Relaxed structures: Fm-3m NbC(100) on Pm-3m RbGeI3(100)

13 cells of NbC(100) on 4 of RbGeI3(100), with [05-1] along [001]; the film is strained by +2.1% and +2.1% in the plane and −0.5% along its normal. The learned potential PET-MAD placed the film on the substrate, for up to three pairs of terminations. DFT then relaxed up to 6 Å on each side of the interface, with the rest of the substrate held and the rest of the film rigid, and the same atoms of each slab alone.

The interface (78 C, 16 Ge, 48 I, 78 Nb and 16 Rb atoms), relaxed in r2SCAN+rVV10:
236
Lattice="0 11.6519 0 -11.6519 0 0 0 0 50.4" pbc="T T F"
I -3.675 0.191 6.555
I -3.675 6.017 6.555
Ge -2.766 2.737 6.741
Ge -2.766 8.563 6.741
I -0.131 2.449 7.166
I -0.131 8.275 7.166
I -3.428 3.052 9.43
I -3.428 8.878 9.43
I -8.545 2.946 9.525
I -8.545 8.772 9.525
Rb -11.451 5.503 9.701
Rb -11.451 11.329 9.701
Rb -5.93 0.075 9.873
Rb -5.93 5.901 9.873
I -8.739 0 12.458
I -2.913 0 12.458
Ge -8.739 2.913 12.458
I -5.826 2.913 12.458
Ge -2.913 2.913 12.458
I 0 2.913 12.458
I -8.739 5.826 12.458
I -2.913 5.826 12.458
Ge -8.739 8.739 12.458
I -5.826 8.739 12.458
Ge -2.913 8.739 12.458
I 0 8.739 12.458
Rb -5.826 0 15.371
Rb 0 0 15.371
I -8.739 2.913 15.371
I -2.913 2.913 15.371
Rb -5.826 5.826 15.371
Rb 0 5.826 15.371
I -8.739 8.739 15.371
I -2.913 8.739 15.371
I -8.739 0 18.284
I -2.913 0 18.284
Ge -8.739 2.913 18.284
I -5.826 2.913 18.284
Ge -2.913 2.913 18.284
I 0 2.913 18.284
I -8.739 5.826 18.284
I -2.913 5.826 18.284
Ge -8.739 8.739 18.284
I -5.826 8.739 18.284
Ge -2.913 8.739 18.284
I 0 8.739 18.284
Rb -5.826 0 21.197
Rb 0 0 21.197
I -8.739 2.913 21.197
I -2.913 2.913 21.197
Rb -5.826 5.826 21.197
Rb 0 5.826 21.197
I -8.739 8.739 21.197
I -2.913 8.739 21.197
I -8.739 0 24.11
I -2.913 0 24.11
Ge -8.739 2.913 24.11
I -5.826 2.913 24.11
Ge -2.913 2.913 24.11
I 0 2.913 24.11
I -8.739 5.826 24.11
I -2.913 5.826 24.11
Ge -8.739 8.739 24.11
I -5.826 8.739 24.11
Ge -2.913 8.739 24.11
I 0 8.739 24.11
Rb -0.033 5.809 26.533
Rb -5.87 0.02 26.638
Rb -5.93 6 26.554
Rb -0.006 11.639 26.58
I -8.949 8.679 26.988
I -8.693 2.81 27.087
I -2.779 2.837 27.066
I -2.899 8.726 27.12
I -8.829 5.767 29.646
I -5.037 4.591 29.81
I -6.239 9.043 29.773
I -9.313 11.576 29.818
Ge -8.962 8.829 30.524
Ge -7.509 3.628 30.627
C -7.748 4.262 32.617
C -8.626 8.729 32.563
C -2.374 0.652 32.681
C -9.558 1.572 32.734
C -5.045 2.41 32.703
C -0.574 3.348 32.68
C -3.241 5.146 32.713
C -10.475 6.037 32.7
C -5.921 6.921 32.691
C -1.48 7.827 32.683
C -4.147 9.618 32.686
C -11.364 10.516 32.69
C -6.838 11.438 32.685
Nb -4.596 0.217 32.842
Nb -0.15 1.093 32.842
Nb -7.264 1.93 32.836
Nb -2.809 2.881 32.838
Nb -5.424 4.762 32.771
Nb -8.264 6.453 32.773
Nb -3.661 7.395 32.844
Nb -10.999 8.264 32.825
Nb -6.3 9.166 32.757
Nb -1.944 10.094 32.848
Nb -9.113 11.028 32.766
Nb -10.061 3.755 32.852
Nb -1.029 5.567 32.854
C -4.617 0.211 34.893
C -0.131 1.101 34.9
Nb -9.541 1.519 34.947
C -7.288 1.99 34.908
Nb -5.055 2.475 34.937
C -2.821 2.892 34.897
C -9.987 3.78 34.893
Nb -7.686 4.243 34.89
C -5.504 4.699 34.901
C -1.025 5.579 34.902
Nb -10.39 6.051 34.943
C -8.2 6.484 34.87
Nb -6.002 6.916 34.913
C -3.712 7.378 34.896
C -10.888 8.28 34.887
Nb -8.63 8.75 34.863
C -6.407 9.162 34.885
C -1.923 10.076 34.896
Nb -11.283 10.524 34.942
C -9.089 10.958 34.9
Nb -6.892 11.384 34.932
Nb -2.359 0.671 34.962
Nb -0.602 3.33 34.963
Nb -3.313 5.115 34.956
Nb -1.462 7.828 34.962
Nb -4.199 9.614 34.956
Nb -4.613 0.203 37.115
Nb -0.128 1.093 37.115
Nb -7.304 2.006 37.112
Nb -2.813 2.895 37.119
Nb -9.995 3.798 37.108
C -7.75 4.237 37.139
Nb -5.514 4.701 37.112
Nb -1.018 5.588 37.122
Nb -8.205 6.474 37.091
C -5.956 6.931 37.147
Nb -3.702 7.388 37.116
Nb -10.898 8.261 37.106
C -8.643 8.716 37.13
Nb -6.388 9.161 37.106
Nb -1.937 10.063 37.12
Nb -9.084 10.951 37.112
C -2.372 0.65 37.16
C -9.54 1.551 37.161
C -5.06 2.447 37.154
C -0.576 3.342 37.162
C -3.264 5.144 37.161
C -10.44 6.031 37.152
C -1.479 7.823 37.164
C -4.164 9.619 37.163
C -11.335 10.505 37.152
C -6.85 11.409 37.153
C -4.612 0.205 39.353
Nb -2.371 0.653 39.353
C -0.13 1.102 39.353
Nb -9.541 1.55 39.353
C -7.3 1.998 39.353
Nb -5.06 2.446 39.353
C -2.819 2.894 39.353
Nb -0.578 3.342 39.353
C -9.989 3.791 39.353
Nb -7.749 4.239 39.353
C -5.508 4.687 39.353
Nb -3.267 5.135 39.353
C -1.026 5.583 39.353
Nb -10.438 6.031 39.353
C -8.197 6.479 39.353
Nb -5.956 6.928 39.353
C -3.715 7.376 39.353
Nb -1.474 7.824 39.353
C -10.886 8.272 39.353
Nb -8.645 8.72 39.353
C -6.404 9.168 39.353
Nb -4.163 9.616 39.353
C -1.923 10.065 39.353
Nb -11.334 10.513 39.353
C -9.093 10.961 39.353
Nb -6.852 11.409 39.353
Nb -4.611 0.206 41.539
Nb -0.13 1.102 41.539
Nb -7.3 1.998 41.539
Nb -2.819 2.895 41.539
Nb -9.989 3.791 41.539
Nb -5.508 4.687 41.539
Nb -1.026 5.584 41.539
Nb -8.197 6.48 41.539
Nb -3.715 7.376 41.539
Nb -10.886 8.273 41.539
Nb -6.404 9.169 41.539
Nb -1.923 10.065 41.539
Nb -9.093 10.961 41.539
C -2.371 0.653 41.6
C -9.541 1.549 41.6
C -5.06 2.445 41.6
C -0.578 3.342 41.6
C -7.749 4.238 41.6
C -3.267 5.134 41.6
C -10.438 6.031 41.6
C -5.956 6.927 41.6
C -1.475 7.823 41.6
C -8.645 8.72 41.6
C -4.163 9.616 41.6
C -11.334 10.512 41.6
C -6.852 11.408 41.6
Nb -2.371 0.655 43.647
Nb -9.542 1.551 43.647
Nb -5.06 2.447 43.647
Nb -0.579 3.344 43.647
Nb -7.749 4.24 43.647
Nb -3.268 5.136 43.647
Nb -10.438 6.033 43.647
Nb -5.957 6.929 43.647
Nb -1.475 7.825 43.647
Nb -8.646 8.722 43.647
Nb -4.164 9.618 43.647
Nb -11.334 10.514 43.647
Nb -6.853 11.41 43.647
C -4.611 0.203 43.846
C -0.13 1.099 43.846
C -7.3 1.996 43.846
C -2.818 2.892 43.846
C -9.989 3.788 43.846
C -5.507 4.685 43.846
C -1.026 5.581 43.846
C -8.196 6.477 43.846
C -3.715 7.374 43.846
C -10.885 8.27 43.846
C -6.404 9.166 43.846
C -1.922 10.062 43.846
C -9.092 10.959 43.846

The strained slab of Fm-3m NbC(100) alone (78 C and 78 Nb atoms), relaxed in r2SCAN+rVV10:
156
Lattice="0 11.6519 0 -11.6519 0 0 0 0 25.6" pbc="T T F"
C -2.401 0.606 7.238
C -9.572 1.503 7.238
C -5.09 2.399 7.238
C -0.609 3.295 7.238
C -7.779 4.191 7.238
C -3.298 5.088 7.238
C -10.468 5.984 7.238
C -5.987 6.88 7.238
C -1.505 7.777 7.238
C -8.676 8.673 7.238
C -4.194 9.569 7.238
C -11.364 10.466 7.238
C -6.883 11.362 7.238
Nb -4.642 0.158 7.392
Nb -0.161 1.055 7.392
Nb -7.331 1.951 7.392
Nb -2.85 2.847 7.392
Nb -10.02 3.744 7.392
Nb -5.538 4.64 7.392
Nb -1.057 5.536 7.392
Nb -8.227 6.432 7.392
Nb -3.746 7.329 7.392
Nb -10.916 8.225 7.392
Nb -6.435 9.121 7.392
Nb -1.953 10.018 7.392
Nb -9.124 10.914 7.392
C -4.643 0.159 9.447
C -0.161 1.055 9.447
C -7.332 1.951 9.447
C -2.85 2.848 9.447
C -10.02 3.744 9.447
C -5.539 4.64 9.447
C -1.058 5.536 9.447
C -8.228 6.433 9.447
C -3.746 7.329 9.447
C -10.917 8.225 9.447
C -6.435 9.122 9.447
C -1.954 10.018 9.447
C -9.124 10.914 9.447
Nb -2.402 0.607 9.508
Nb -9.572 1.503 9.508
Nb -5.09 2.399 9.508
Nb -0.609 3.295 9.508
Nb -7.779 4.192 9.508
Nb -3.298 5.088 9.508
Nb -10.468 5.984 9.508
Nb -5.987 6.881 9.508
Nb -1.505 7.777 9.508
Nb -8.676 8.673 9.508
Nb -4.194 9.569 9.508
Nb -11.365 10.466 9.508
Nb -6.883 11.362 9.508
Nb -4.644 0.159 11.68
C -2.402 0.607 11.717
Nb -0.162 1.056 11.68
C -9.572 1.503 11.717
Nb -7.332 1.952 11.68
C -5.091 2.4 11.717
Nb -2.851 2.848 11.68
C -0.61 3.296 11.717
Nb -10.021 3.745 11.68
C -7.78 4.192 11.717
Nb -5.54 4.641 11.68
C -3.298 5.088 11.717
Nb -1.058 5.537 11.68
C -10.469 5.985 11.717
Nb -8.229 6.433 11.68
C -5.987 6.881 11.717
Nb -3.747 7.33 11.68
C -1.506 7.777 11.717
Nb -10.918 8.226 11.68
C -8.676 8.674 11.717
Nb -6.436 9.122 11.68
C -4.195 9.57 11.717
Nb -1.955 10.018 11.68
C -11.365 10.466 11.717
Nb -9.125 10.915 11.68
C -6.884 11.363 11.717
C -4.642 0.159 13.916
Nb -2.402 0.607 13.916
C -0.161 1.055 13.916
Nb -9.572 1.503 13.916
C -7.331 1.951 13.916
Nb -5.09 2.399 13.916
C -2.85 2.847 13.916
Nb -0.609 3.296 13.916
C -10.02 3.744 13.916
Nb -7.779 4.192 13.916
C -5.539 4.64 13.916
Nb -3.298 5.088 13.916
C -1.057 5.536 13.916
Nb -10.468 5.984 13.916
C -8.227 6.433 13.916
Nb -5.987 6.881 13.916
C -3.746 7.329 13.916
Nb -1.505 7.777 13.916
C -10.916 8.225 13.916
Nb -8.676 8.673 13.916
C -6.435 9.121 13.916
Nb -4.194 9.57 13.916
C -1.953 10.018 13.916
Nb -11.365 10.466 13.916
C -9.124 10.914 13.916
Nb -6.883 11.362 13.916
Nb -4.642 0.159 16.102
Nb -0.161 1.055 16.102
Nb -7.331 1.952 16.102
Nb -2.85 2.848 16.102
Nb -10.02 3.744 16.102
Nb -5.538 4.641 16.102
Nb -1.057 5.537 16.102
Nb -8.227 6.433 16.102
Nb -3.746 7.329 16.102
Nb -10.916 8.226 16.102
Nb -6.435 9.122 16.102
Nb -1.953 10.018 16.102
Nb -9.124 10.915 16.102
C -2.402 0.606 16.163
C -9.572 1.502 16.163
C -5.091 2.399 16.163
C -0.609 3.295 16.163
C -7.779 4.191 16.163
C -3.298 5.088 16.163
C -10.468 5.984 16.163
C -5.987 6.88 16.163
C -1.506 7.776 16.163
C -8.676 8.673 16.163
C -4.194 9.569 16.163
C -11.365 10.465 16.163
C -6.883 11.362 16.163
Nb -2.402 0.608 18.209
Nb -9.573 1.504 18.209
Nb -5.091 2.401 18.209
Nb -0.61 3.297 18.209
Nb -7.78 4.193 18.209
Nb -3.299 5.09 18.209
Nb -10.469 5.986 18.209
Nb -5.987 6.882 18.209
Nb -1.506 7.778 18.209
Nb -8.676 8.675 18.209
Nb -4.195 9.571 18.209
Nb -11.365 10.467 18.209
Nb -6.884 11.364 18.209
C -4.642 0.156 18.409
C -0.16 1.053 18.409
C -7.331 1.949 18.409
C -2.849 2.845 18.409
C -10.02 3.742 18.409
C -5.538 4.638 18.409
C -1.057 5.534 18.409
C -8.227 6.431 18.409
C -3.745 7.327 18.409
C -10.916 8.223 18.409
C -6.434 9.119 18.409
C -1.953 10.016 18.409
C -9.123 10.912 18.409
